Relaxed structures from a DFT study of Zr on Ge's site in Ge4Se3S (P-1)

They can include metastable forms and reference structures, such as a clean host or a free molecule. Learned potentials proposed many of the starting structures, and made any amorphous part.

A periodic cell (Ge31S8Se24Zr, charge +2), relaxed in r2SCAN+rVV10:
64
Lattice="-11.7588 0.0165 -0.0215 3.5389 -2.9523 -10.8487 -3.7098 -11.5476 0.0072" pbc="T T T"
Zr -11.459 -13.67 -10.011
Ge -5.951 -13.313 -9.632
Ge -7.042 -7.555 -9.637
Ge -3.442 -10.553 -9.464
Ge -1.096 -7.71 -9.519
Se -2.346 -13.931 -9.367
Ge -9.219 -10.538 -9.416
Ge 1.328 -4.931 -9.409
Ge -4.588 -4.727 -9.402
Se 0.044 -11.064 -9.332
Se -8.544 -13.73 -9.206
Se -5.974 -10.822 -9.215
Se -9.476 -8.014 -9.238
Se -3.587 -8.04 -9.212
Se -1.199 -5.186 -9.236
Se -7.142 -4.927 -9.217
Se -7.679 -2.171 -7.227
S -2.911 -11 -7.12
Se -6.569 -7.874 -7.1
S -4.114 -5.099 -7.06
Se -1.735 -2.202 -7.147
S -8.876 -10.832 -7.016
Se -0.643 -8.094 -7.031
S -10.023 -5.153 -7.043
Ge -2.879 -13.396 -6.878
Ge -12.287 -10.63 -6.841
Ge -1.713 -4.729 -6.768
Ge -6.489 -10.423 -6.711
Ge -9.902 -7.584 -6.714
Ge -4.055 -7.521 -6.734
Ge -7.659 -4.679 -6.664
Ge -8.907 -13.245 -6.635
Ge -8.983 -1.155 -4.193
Ge -10.21 -9.734 -4.111
Ge -7.888 -6.967 -4.1
Ge -2.037 -6.889 -4.104
Ge -5.443 -4.024 -4.127
Ge 0.421 -3.934 -4.146
Ge -3.153 -1.186 -4.139
Ge -4.365 -9.703 -4.026
Se -10.194 -12.282 -3.829
Se -4.315 -12.261 -3.811
Se -5.375 -6.564 -3.758
Se -11.28 -6.446 -3.806
S -3.063 -3.591 -3.793
S -8.945 -3.544 -3.827
S -7.836 -9.371 -3.689
S -1.974 -9.336 -3.71
Se -10.811 -9.315 -1.583
Se -8.346 -6.455 -1.618
Se -2.434 -6.442 -1.607
Se -5.956 -3.626 -1.633
Se -11.872 -3.505 -1.614
Se -9.428 -0.667 -1.61
Se -3.527 -0.747 -1.633
Ge -13.258 -9.694 -1.455
Se -4.802 -9.418 -1.485
Ge -8.473 -3.926 -1.43
Ge -2.65 -3.905 -1.391
Ge -0.173 -1.067 -1.406
Ge -7.365 -9.788 -1.294
Ge -10.841 -6.761 -1.298
Ge -6.03 -1.119 -1.304
Ge -4.904 -6.824 -1.208

A periodic cell (Ge31S8Se24Zr), relaxed in r2SCAN+rVV10:
64
Lattice="-11.7588 0.0165 -0.0215 3.5389 -2.9523 -10.8487 -3.7098 -11.5476 0.0072" pbc="T T T"
Zr -11.623 -13.495 -10.046
Ge -7.076 -7.474 -9.672
Ge -5.968 -13.328 -9.615
Ge -9.276 -10.499 -9.476
Ge -1.105 -7.693 -9.491
Ge 1.313 -4.859 -9.471
Ge -4.595 -4.704 -9.478
Se -2.484 -13.888 -9.355
Ge -3.449 -10.56 -9.449
Se 0.028 -10.934 -9.3
Se -9.504 -7.938 -9.264
Se -8.555 -13.729 -9.239
Se -5.979 -10.835 -9.209
Se -3.606 -8.04 -9.218
Se -1.206 -5.179 -9.217
Se -7.128 -4.876 -9.236
Se -7.713 -2.13 -7.222
S -2.934 -10.978 -7.097
S -8.895 -10.836 -7.056
Se -6.589 -7.86 -7.116
S -10.02 -5.108 -7.083
S -4.111 -5.115 -7.101
Se -1.768 -2.197 -7.097
Se -0.659 -8.035 -6.998
Ge -2.906 -13.378 -6.851
Ge -12.304 -10.597 -6.805
Ge -1.726 -4.728 -6.752
Ge -8.925 -13.257 -6.681
Ge -6.527 -10.412 -6.717
Ge -9.91 -7.528 -6.744
Ge -4.078 -7.527 -6.739
Ge -7.659 -4.645 -6.678
Ge -8.874 -1.266 -4.323
Ge -11.308 -3.975 -4.165
Ge -10.204 -9.773 -4.119
Ge -7.913 -6.971 -4.099
Ge -2.072 -6.941 -4.053
Ge -5.419 -3.994 -4.115
Ge -3.113 -1.146 -4.103
Ge -4.373 -9.698 -4.011
Se -10.083 -12.311 -3.898
S -8.893 -3.696 -3.919
Se -4.273 -12.231 -3.774
Se -11.31 -6.494 -3.795
Se -5.397 -6.544 -3.767
S -3.036 -3.571 -3.775
S -7.829 -9.39 -3.713
S -2.019 -9.369 -3.617
Se -9.244 -0.833 -1.831
Se -10.857 -9.38 -1.582
Se -8.359 -6.502 -1.615
Se -2.45 -6.43 -1.579
Se -5.973 -3.613 -1.637
Se -11.813 -3.495 -1.617
Se -3.506 -0.733 -1.604
Se -4.872 -9.36 -1.477
Ge -8.503 -3.947 -1.493
Ge -2.59 -3.876 -1.376
Ge 0.064 -0.977 -1.36
Ge -13.324 -9.915 -1.339
Ge -7.427 -9.764 -1.302
Ge -10.871 -6.821 -1.283
Ge -6.026 -1.088 -1.334
Ge -4.936 -6.781 -1.216

A periodic cell (Ge31S8Se24Zr, charge +1, atomic moments summing to 0.6 μB), relaxed in r2SCAN+rVV10:
64
Lattice="-11.7588 0.0165 -0.0215 3.5389 -2.9523 -10.8487 -3.7098 -11.5476 0.0072" pbc="T T T"
Zr -11.609 -13.559 -10.001
Ge -5.958 -13.338 -9.587
Ge -7.054 -7.507 -9.648
Ge -1.098 -7.697 -9.497
Ge -3.445 -10.559 -9.441
Ge -9.289 -10.497 -9.444
Ge 1.294 -4.859 -9.429
Ge -4.595 -4.72 -9.438
Se -2.468 -13.893 -9.337
Se 0.001 -10.956 -9.298
Se -8.532 -13.739 -9.225
Se -5.977 -10.837 -9.22
Se -9.488 -7.964 -9.244
Se -3.591 -8.041 -9.214
Se -1.224 -5.179 -9.227
Se -7.131 -4.916 -9.226
Se -7.688 -2.154 -7.206
S -2.932 -10.978 -7.095
S -8.883 -10.826 -7.05
Se -6.579 -7.873 -7.11
S -10.019 -5.125 -7.057
S -4.122 -5.105 -7.08
Se -1.774 -2.197 -7.093
Se -0.66 -8.046 -7.006
Ge -2.912 -13.383 -6.854
Ge -12.306 -10.593 -6.82
Ge -1.732 -4.728 -6.76
Ge -8.91 -13.247 -6.673
Ge -6.506 -10.417 -6.729
Ge -9.911 -7.545 -6.726
Ge -4.071 -7.519 -6.741
Ge -7.651 -4.661 -6.669
Ge -8.907 -1.227 -4.317
Ge 0.441 -3.967 -4.163
Ge -10.209 -9.751 -4.13
Ge -7.906 -6.961 -4.104
Ge -2.055 -6.911 -4.085
Ge -5.436 -3.998 -4.128
Ge -3.13 -1.151 -4.119
Ge -4.363 -9.716 -4.019
Se -10.119 -12.296 -3.882
S -8.914 -3.636 -3.883
Se -4.286 -12.25 -3.788
Se -11.296 -6.474 -3.807
Se -5.391 -6.54 -3.771
S -3.058 -3.565 -3.785
S -7.84 -9.371 -3.708
S -1.993 -9.349 -3.685
Se -9.294 -0.787 -1.807
Se -10.823 -9.354 -1.594
Se -8.363 -6.48 -1.619
Se -2.449 -6.423 -1.6
Se -5.963 -3.618 -1.639
Se -11.845 -3.497 -1.623
Se -3.521 -0.727 -1.618
Se -4.846 -9.374 -1.477
Ge -8.487 -3.941 -1.471
Ge -13.259 -9.867 -1.434
Ge -2.627 -3.878 -1.389
Ge 0.001 -1.037 -1.387
Ge -7.399 -9.763 -1.307
Ge -10.868 -6.802 -1.296
Ge -6.029 -1.101 -1.337
Ge -4.929 -6.786 -1.226

A periodic cell (Ge31S8Se24Zr, charge +2), relaxed in r2SCAN+rVV10:
64
Lattice="-11.7588 0.0165 -0.0215 3.5389 -2.9523 -10.8487 -3.7098 -11.5476 0.0072" pbc="T T T"
Ge -11.846 -13.3 -9.625
Ge -6.969 -7.547 -9.557
Ge -9.446 -10.487 -9.477
Ge -5.912 -13.381 -9.449
Ge -1.014 -7.787 -9.421
Ge 1.348 -4.823 -9.445
Ge -4.555 -4.727 -9.403
Se -2.554 -13.815 -9.265
Se -9.466 -7.945 -9.269
Se -8.416 -13.735 -9.198
Ge -3.406 -10.63 -9.22
Se -1.153 -5.23 -9.204
Se -3.51 -8.107 -9.149
Se -7.068 -5.014 -9.148
Se -5.977 -10.881 -9.026
Se -0.165 -10.843 -8.97
S -9.99 -5.098 -7.072
S -4.077 -5.138 -7.056
Se -7.729 -2.016 -7.08
S -9.128 -10.789 -7.042
Se -6.543 -7.89 -7.022
Se -1.757 -2.287 -6.99
Se -0.51 -8.151 -6.869
S -2.808 -11.067 -6.83
Ge -8.916 -13.216 -6.723
Ge -9.797 -7.507 -6.749
Ge -4.021 -7.536 -6.701
Ge -1.691 -4.817 -6.734
Ge 0.776 -1.951 -6.748
Ge -6.614 -10.372 -6.566
Ge -7.67 -4.639 -6.633
Zr -12.016 -10.784 -6.148
Ge -4.206 -9.974 -4.48
Ge -1.835 -7.036 -4.423
Ge -5.444 -3.952 -4.186
Ge 0.377 -3.98 -4.171
Ge -3.096 -1.254 -4.244
S -1.764 -9.553 -4.052
Ge -10.252 -9.532 -4.07
Ge -7.906 -6.799 -4.149
Ge -9.173 -1.164 -4.066
Se -10.346 -12.122 -4.031
S -7.928 -9.245 -3.877
Se -5.392 -6.473 -3.863
S -8.991 -3.494 -3.867
Se -4.271 -12.422 -3.836
Se -11.163 -6.507 -3.845
S -3.066 -3.628 -3.838
Se -4.825 -9.416 -1.906
Se -2.42 -6.58 -1.797
Se -10.761 -9.317 -1.66
Se -11.864 -3.632 -1.672
Se -5.99 -3.503 -1.692
Se -9.465 -0.681 -1.65
Se -3.592 -0.667 -1.743
Ge -13.301 -9.669 -1.607
Se -8.327 -6.373 -1.638
Ge -7.318 -9.684 -1.494
Ge -2.618 -4.063 -1.458
Ge -4.888 -6.926 -1.4
Ge -8.494 -3.843 -1.444
Ge -10.826 -6.757 -1.312
Ge -0.233 -1.116 -1.296
Ge -6.051 -1.013 -1.347

A periodic cell (Ge31S8Se24Zr), relaxed in r2SCAN+rVV10:
64
Lattice="-11.7588 0.0165 -0.0215 3.5389 -2.9523 -10.8487 -3.7098 -11.5476 0.0072" pbc="T T T"
Ge -11.819 -13.282 -9.588
Ge -6.974 -7.547 -9.573
Ge -5.905 -13.41 -9.507
Ge -9.441 -10.506 -9.489
Ge -1.05 -7.716 -9.497
Ge 1.372 -4.777 -9.433
Ge -4.544 -4.742 -9.429
Ge -3.479 -10.583 -9.32
Se -9.463 -7.968 -9.272
Se -8.401 -13.762 -9.218
Se -2.529 -13.786 -9.237
Se -6.022 -10.875 -9.151
Se -3.551 -8.064 -9.176
Se -1.14 -5.172 -9.187
Se -7.064 -5.008 -9.195
Se -0.186 -10.802 -9.073
S -9.048 -10.825 -7.066
S -4.101 -5.143 -7.058
S -9.959 -5.049 -7.068
Se -0.571 -8.018 -6.958
Se -6.559 -7.91 -7.046
Se -1.801 -2.263 -7.026
Se -7.68 -1.939 -7.04
S -3.03 -11.013 -6.931
Ge -8.864 -13.217 -6.713
Ge -6.583 -10.433 -6.667
Ge -9.875 -7.49 -6.74
Ge -4.045 -7.54 -6.708
Ge -1.73 -4.771 -6.71
Ge -7.641 -4.587 -6.679
Ge 0.734 -1.848 -6.71
Zr -12.339 -10.596 -6.294
Ge -4.31 -9.899 -4.372
Ge -1.918 -6.964 -4.384
Ge -10.284 -9.906 -4.174
Ge -7.953 -6.923 -4.218
Ge 0.471 -3.938 -4.199
Ge -3.101 -1.202 -4.169
Ge -12.492 -12.619 -4.132
S -1.882 -9.464 -4.057
Ge -5.461 -3.963 -4.126
Se -4.256 -12.386 -3.878
S -7.96 -9.38 -3.914
Se -11.204 -6.495 -3.902
Se -5.416 -6.523 -3.897
S -8.883 -3.466 -3.89
S -3.065 -3.61 -3.836
Se -10.032 -12.374 -3.633
Se -10.785 -9.357 -1.751
Se -4.839 -9.431 -1.826
Se -2.459 -6.543 -1.79
Se -8.373 -6.427 -1.692
Se -11.812 -3.612 -1.706
Se -9.403 -0.664 -1.721
Ge -13.283 -9.698 -1.591
Se -5.911 -3.691 -1.585
Se -3.446 -0.716 -1.624
Ge -7.34 -9.737 -1.501
Ge -2.579 -4.022 -1.471
Ge -8.449 -3.9 -1.459
Ge -4.946 -6.912 -1.42
Ge -10.871 -6.809 -1.389
Ge -0.16 -1.088 -1.368
Ge -5.911 -1.173 -1.135

A periodic cell (Ge31S8Se24Zr, atomic moments summing to 1.2 μB), relaxed in r2SCAN+rVV10:
64
Lattice="-11.7588 0.0165 -0.0215 3.5389 -2.9523 -10.8487 -3.7098 -11.5476 0.0072" pbc="T T T"
Ge -11.837 -13.249 -9.6
Ge -5.91 -13.431 -9.51
Ge -9.397 -10.496 -9.469
Ge -1.03 -7.761 -9.45
Ge -6.989 -7.545 -9.528
Ge -3.444 -10.632 -9.386
Ge -4.574 -4.752 -9.413
Ge 1.352 -4.78 -9.432
Se -8.418 -13.771 -9.223
Se -2.546 -13.78 -9.232
Se -5.976 -10.903 -9.205
Se -3.539 -8.092 -9.223
Se -9.47 -7.959 -9.226
Se -1.149 -5.203 -9.188
Se -7.086 -5.017 -9.132
Se -0.136 -10.794 -9.005
S -8.893 -10.851 -7.078
S -4.094 -5.172 -7.065
S -9.999 -5.074 -7.056
S -3.101 -11.004 -6.974
Se -6.52 -7.945 -7.033
Se -1.809 -2.272 -7.027
Se -7.694 -1.937 -7.043
Se -0.587 -8.043 -6.905
Ge -4.008 -7.582 -6.756
Ge -8.845 -13.241 -6.73
Ge -6.489 -10.48 -6.706
Ge -9.863 -7.502 -6.694
Ge -1.729 -4.78 -6.721
Ge 0.718 -1.832 -6.719
Ge -7.682 -4.581 -6.612
Zr -12.431 -10.716 -6.25
Ge -1.905 -6.994 -4.418
Ge -4.4 -9.851 -4.279
Ge -10.218 -9.814 -4.151
Ge -7.912 -6.912 -4.185
Ge 0.434 -3.926 -4.174
Ge -12.568 -12.631 -4.071
S -1.907 -9.496 -4.052
Ge -5.452 -3.96 -4.122
Ge -3.133 -1.182 -4.144
Se -4.301 -12.349 -3.861
Se -11.206 -6.473 -3.901
Se -5.4 -6.509 -3.866
S -8.918 -3.465 -3.869
S -7.841 -9.335 -3.847
S -3.069 -3.597 -3.83
Se -10.066 -12.33 -3.717
Se -2.44 -6.547 -1.785
Se -4.836 -9.402 -1.731
Se -10.78 -9.339 -1.726
Se -8.36 -6.41 -1.675
Se -11.833 -3.598 -1.679
Se -9.409 -0.65 -1.685
Ge -13.302 -9.662 -1.622
Se -5.937 -3.633 -1.606
Se -3.466 -0.701 -1.616
Ge -7.361 -9.699 -1.452
Ge -2.592 -4.033 -1.467
Ge -4.92 -6.879 -1.384
Ge -10.863 -6.797 -1.385
Ge -8.468 -3.888 -1.444
Ge -0.189 -1.076 -1.359
Ge -5.942 -1.117 -1.2

A periodic cell (Ge31S8Se24Zr, charge +1, atomic moments summing to 0.6 μB), relaxed in r2SCAN+rVV10:
64
Lattice="-11.7588 0.0165 -0.0215 3.5389 -2.9523 -10.8487 -3.7098 -11.5476 0.0072" pbc="T T T"
Ge -11.838 -13.287 -9.627
Ge -6.985 -7.539 -9.565
Ge -5.91 -13.383 -9.48
Ge -9.444 -10.482 -9.49
Ge -1.052 -7.73 -9.49
Ge 1.364 -4.794 -9.45
Ge -4.553 -4.737 -9.41
Se -2.539 -13.8 -9.258
Ge -3.472 -10.593 -9.316
Se -9.477 -7.948 -9.28
Se -8.407 -13.749 -9.216
Se -3.556 -8.072 -9.186
Se -1.145 -5.188 -9.188
Se -7.074 -5.005 -9.167
Se -6.022 -10.865 -9.11
Se -0.191 -10.81 -9.091
S -9.081 -10.818 -7.064
S -9.979 -5.076 -7.078
S -4.092 -5.129 -7.055
Se -7.687 -1.973 -7.077
Se -0.54 -8.025 -6.959
Se -6.559 -7.899 -7.042
Se -1.777 -2.253 -7.009
S -2.991 -11.043 -6.927
Ge -8.878 -13.226 -6.731
Ge -9.828 -7.495 -6.749
Ge -4.04 -7.535 -6.717
Ge -1.719 -4.766 -6.714
Ge -7.66 -4.604 -6.653
Ge 0.749 -1.896 -6.733
Ge -6.622 -10.407 -6.637
Zr -12.263 -10.661 -6.335
Ge -4.274 -9.913 -4.401
Ge -1.894 -6.985 -4.401
Ge -7.954 -6.888 -4.193
Ge 0.448 -3.943 -4.19
Ge -3.105 -1.216 -4.172
Ge -10.24 -9.842 -4.096
S -1.84 -9.493 -4.07
Ge -5.449 -3.967 -4.129
Ge -8.851 -1.118 -4.098
Se -4.271 -12.392 -3.872
S -7.925 -9.336 -3.887
Se -11.198 -6.493 -3.899
Se -5.422 -6.52 -3.901
S -8.903 -3.483 -3.881
S -3.054 -3.617 -3.843
Se -10.086 -12.336 -3.685
Se -4.833 -9.42 -1.853
Se -2.442 -6.561 -1.801
Se -10.781 -9.335 -1.701
Se -8.36 -6.42 -1.674
Se -11.825 -3.614 -1.697
Se -9.409 -0.671 -1.7
Ge -13.294 -9.687 -1.622
Se -5.929 -3.647 -1.607
Se -3.463 -0.714 -1.641
Ge -7.326 -9.728 -1.48
Ge -2.586 -4.04 -1.479
Ge -8.461 -3.897 -1.45
Ge -4.926 -6.909 -1.437
Ge -10.864 -6.782 -1.388
Ge -0.177 -1.092 -1.362
Ge -5.927 -1.139 -1.163

A periodic cell (Ge31S8Se24Zr, charge +2), relaxed in r2SCAN+rVV10:
64
Lattice="-11.7588 0.0165 -0.0215 3.5389 -2.9523 -10.8487 -3.7098 -11.5476 0.0072" pbc="T T T"
Ge -3.559 -10.485 -9.601
Ge -5.952 -13.388 -9.513
Ge -1.103 -7.698 -9.517
Ge -6.976 -7.576 -9.517
Ge -11.735 -13.442 -9.396
Ge -9.304 -10.543 -9.41
Ge 1.365 -4.861 -9.38
Ge -4.539 -4.725 -9.373
Se -3.617 -7.976 -9.278
Se -2.478 -13.84 -9.165
Se -6.041 -10.866 -9.21
Se -0.093 -10.932 -9.158
Se -9.476 -8.004 -9.226
Se -1.156 -5.181 -9.201
Se -8.412 -13.751 -9.055
Se -7.062 -5.048 -9.133
S -3.086 -10.878 -7.171
S -8.917 -10.81 -7.021
Se -0.665 -8.072 -6.959
Se -6.539 -7.93 -7.013
S -10.006 -5.155 -7.033
S -4.053 -5.139 -7.028
Se -1.678 -2.224 -6.974
Ge -2.96 -13.24 -6.801
Ge -0.74 -10.549 -6.794
Ge -4.011 -7.566 -6.752
Se -7.708 -2.134 -6.845
Ge -6.518 -10.453 -6.694
Ge -9.871 -7.593 -6.712
Ge -1.662 -4.798 -6.709
Ge -7.658 -4.74 -6.601
Ge -8.884 -13.18 -6.515
Zr -12.931 -12.453 -4.469
Ge -3.004 -1.295 -4.271
Ge -1.92 -7.089 -4.235
Ge -7.895 -6.886 -4.165
Ge -5.408 -4.008 -4.21
Ge -4.265 -9.827 -4.106
Ge -10.215 -9.564 -4.105
Ge 0.288 -3.992 -4.105
Se -10.283 -12.132 -3.948
Se -5.383 -6.53 -3.864
S -9.095 -3.422 -3.931
Se -4.089 -12.363 -3.794
S -1.838 -9.639 -3.789
S -7.826 -9.297 -3.83
Se -11.246 -6.508 -3.831
S -3.016 -3.667 -3.828
Se -3.511 -0.726 -1.777
Se -4.836 -9.415 -1.653
Se -2.43 -6.583 -1.708
Se -8.356 -6.369 -1.68
Se -6.012 -3.528 -1.75
Se -9.327 -0.758 -1.722
Se -10.701 -9.336 -1.586
Se -11.848 -3.644 -1.601
Ge -7.361 -9.748 -1.484
Ge -8.532 -3.815 -1.533
Ge -13.186 -9.784 -1.365
Ge -4.929 -6.881 -1.381
Ge -2.608 -4.038 -1.426
Ge -6.027 -1.03 -1.44
Ge -10.836 -6.792 -1.302
Ge -0.061 -1.148 -1.219

A periodic cell (Ge31S8Se24Zr, charge +1, atomic moments summing to 0.6 μB), relaxed in r2SCAN+rVV10:
64
Lattice="-11.7588 0.0165 -0.0215 3.5389 -2.9523 -10.8487 -3.7098 -11.5476 0.0072" pbc="T T T"
Ge -3.579 -10.462 -9.646
Ge -5.948 -13.382 -9.513
Ge -1.109 -7.684 -9.52
Ge -6.987 -7.575 -9.525
Ge -11.753 -13.431 -9.392
Ge -9.329 -10.548 -9.404
Ge 1.371 -4.838 -9.368
Ge -4.533 -4.72 -9.378
Se -3.627 -7.949 -9.295
Se -6.064 -10.862 -9.236
Se -9.49 -8.001 -9.226
Se -1.145 -5.166 -9.192
Se -2.486 -13.82 -9.145
Se -8.414 -13.742 -9.078
Se -0.116 -10.931 -9.138
Se -7.056 -5.052 -9.139
S -3.147 -10.826 -7.244
S -8.908 -10.817 -7.021
Se -0.682 -8.07 -6.961
Se -6.538 -7.933 -7.019
S -9.996 -5.158 -7.023
S -4.048 -5.123 -7.027
Se -1.679 -2.207 -6.968
Ge -2.963 -13.17 -6.768
Ge -0.818 -10.561 -6.76
Ge -4.009 -7.554 -6.76
Se -7.677 -2.159 -6.843
Ge -6.503 -10.46 -6.71
Ge -9.887 -7.601 -6.706
Ge -1.655 -4.782 -6.696
Ge -7.642 -4.754 -6.599
Ge -8.854 -13.191 -6.524
Zr -12.874 -12.536 -4.509
Ge -1.932 -7.098 -4.228
Ge -7.894 -6.895 -4.156
Ge -5.416 -3.981 -4.17
Ge -3.004 -1.271 -4.228
Ge -4.279 -9.822 -4.123
Ge -10.2 -9.635 -4.128
Ge 0.366 -4.011 -4.128
Se -10.198 -12.155 -3.943
Se -5.384 -6.51 -3.862
S -9.062 -3.512 -3.905
Se -4.103 -12.341 -3.795
S -1.874 -9.61 -3.779
S -7.811 -9.295 -3.823
Se -11.251 -6.544 -3.845
S -3.023 -3.65 -3.812
Se -4.848 -9.399 -1.655
Se -2.437 -6.576 -1.7
Se -8.365 -6.394 -1.673
Se -5.994 -3.543 -1.711
Se -9.327 -0.759 -1.728
Se -3.492 -0.717 -1.733
Se -10.716 -9.356 -1.612
Se -11.841 -3.64 -1.623
Ge -7.368 -9.733 -1.476
Ge -8.523 -3.839 -1.517
Ge -13.204 -9.798 -1.367
Ge -4.934 -6.874 -1.377
Ge -2.592 -4.032 -1.421
Ge -6.018 -1.032 -1.447
Ge -10.855 -6.819 -1.329
Ge -0.053 -1.141 -1.236

A periodic cell (Ge31S8Se24Zr, charge +2), relaxed in r2SCAN+rVV10:
64
Lattice="-11.7588 0.0165 -0.0215 3.5389 -2.9523 -10.8487 -3.7098 -11.5476 0.0072" pbc="T T T"
Ge -3.525 -10.532 -9.558
Ge -5.924 -13.429 -9.497
Ge -1.104 -7.722 -9.522
Ge -6.976 -7.596 -9.521
Ge -11.747 -13.439 -9.379
Ge -9.29 -10.561 -9.406
Ge 1.347 -4.864 -9.392
Ge -4.548 -4.758 -9.392
Se -3.606 -8.018 -9.256
Se -6.012 -10.902 -9.208
Se -9.471 -8.029 -9.208
Se -1.166 -5.201 -9.175
Se -8.397 -13.786 -9.063
Se -2.478 -13.843 -9.13
Se -0.082 -10.935 -9.132
Se -7.07 -5.068 -9.141
S -3.078 -10.897 -7.118
S -8.885 -10.851 -7.019
Se -6.539 -7.96 -7.009
S -10.025 -5.18 -7.044
S -4.071 -5.156 -7.04
Se -0.66 -8.092 -6.948
Se -1.685 -2.259 -6.948
Ge -2.976 -13.27 -6.767
Ge -0.719 -10.555 -6.766
Se -7.713 -2.157 -6.819
Ge -6.485 -10.484 -6.697
Ge -9.869 -7.601 -6.692
Ge -4.023 -7.576 -6.733
Ge -1.695 -4.834 -6.687
Ge -7.672 -4.768 -6.619
Ge -8.86 -13.216 -6.539
Zr -12.928 -12.456 -4.482
Ge -1.921 -7.075 -4.232
Ge -5.463 -4.004 -4.163
Ge -3.051 -1.28 -4.217
Ge -4.287 -9.825 -4.096
Ge -10.206 -9.618 -4.115
Ge -7.888 -6.91 -4.135
Ge 0.326 -4.004 -4.127
Se -10.306 -12.172 -3.949
S -9.089 -3.413 -3.928
Se -4.096 -12.359 -3.833
S -1.862 -9.644 -3.817
S -7.829 -9.324 -3.809
Se -11.243 -6.514 -3.84
Se -5.385 -6.525 -3.85
S -3.071 -3.644 -3.819
Se -9.357 -0.757 -1.77
Se -2.444 -6.583 -1.707
Se -8.372 -6.39 -1.66
Se -6.021 -3.552 -1.692
Se -3.518 -0.732 -1.727
Se -10.725 -9.365 -1.603
Se -4.829 -9.43 -1.619
Se -11.867 -3.636 -1.634
Ge -7.36 -9.741 -1.461
Ge -8.543 -3.837 -1.525
Ge -13.215 -9.793 -1.404
Ge -4.933 -6.893 -1.362
Ge -2.617 -4.038 -1.43
Ge -6.057 -1.043 -1.435
Ge -10.848 -6.825 -1.312
Ge -0.083 -1.137 -1.274

A periodic cell (Ge31S8Se24Zr, atomic moments summing to 1.2 μB), relaxed in r2SCAN+rVV10:
64
Lattice="-11.7588 0.0165 -0.0215 3.5389 -2.9523 -10.8487 -3.7098 -11.5476 0.0072" pbc="T T T"
Ge -3.584 -10.477 -9.598
Ge -5.949 -13.401 -9.503
Ge -1.123 -7.653 -9.517
Ge -6.989 -7.626 -9.536
Ge -11.757 -13.421 -9.399
Ge -9.375 -10.556 -9.403
Ge -4.528 -4.753 -9.394
Ge 1.361 -4.814 -9.393
Se -3.646 -7.955 -9.273
Se -2.483 -13.806 -9.154
Se -6.083 -10.875 -9.244
Se -9.497 -8.011 -9.217
Se -7.052 -5.094 -9.18
Se -1.16 -5.118 -9.231
Se -8.417 -13.777 -9.081
Se -0.139 -10.931 -9.082
S -3.177 -10.813 -7.209
S -8.927 -10.848 -7.027
Se -6.567 -7.973 -7.025
Se -0.738 -7.986 -6.993
S -9.979 -5.147 -7.049
S -4.038 -5.144 -7.037
Se -1.689 -2.22 -6.97
Se -7.696 -2.224 -6.857
Ge -2.972 -13.162 -6.781
Ge -0.829 -10.578 -6.655
Ge -6.517 -10.496 -6.722
Ge -9.968 -7.572 -6.712
Ge -4.033 -7.566 -6.738
Ge -7.604 -4.821 -6.655
Ge -1.639 -4.817 -6.718
Ge -8.873 -13.221 -6.532
Zr -12.91 -12.757 -4.585
Ge -10.266 -9.704 -4.154
Ge -7.934 -6.913 -4.165
Ge -11.304 -3.99 -4.175
Ge -3.004 -1.251 -4.244
Ge -4.359 -9.75 -4.103
Ge -2.039 -6.976 -4.129
Ge -5.449 -3.967 -4.147
Se -10.233 -12.231 -3.967
Se -11.309 -6.564 -3.851
Se -5.413 -6.5 -3.851
S -8.977 -3.683 -3.891
Se -4.093 -12.292 -3.846
S -1.997 -9.398 -3.756
S -7.876 -9.318 -3.835
S -3.049 -3.627 -3.808
Se -9.367 -0.711 -1.822
Se -8.399 -6.459 -1.655
Se -11.827 -3.605 -1.655
Se -5.989 -3.569 -1.679
Se -3.507 -0.698 -1.744
Se -10.777 -9.388 -1.635
Se -4.913 -9.372 -1.625
Se -2.511 -6.486 -1.629
Ge -7.429 -9.723 -1.481
Ge -8.524 -3.913 -1.494
Ge -6.039 -1.04 -1.477
Ge -13.271 -9.77 -1.389
Ge -2.593 -3.938 -1.418
Ge -10.896 -6.853 -1.347
Ge -5.011 -6.84 -1.343
Ge -0.057 -1.106 -1.294
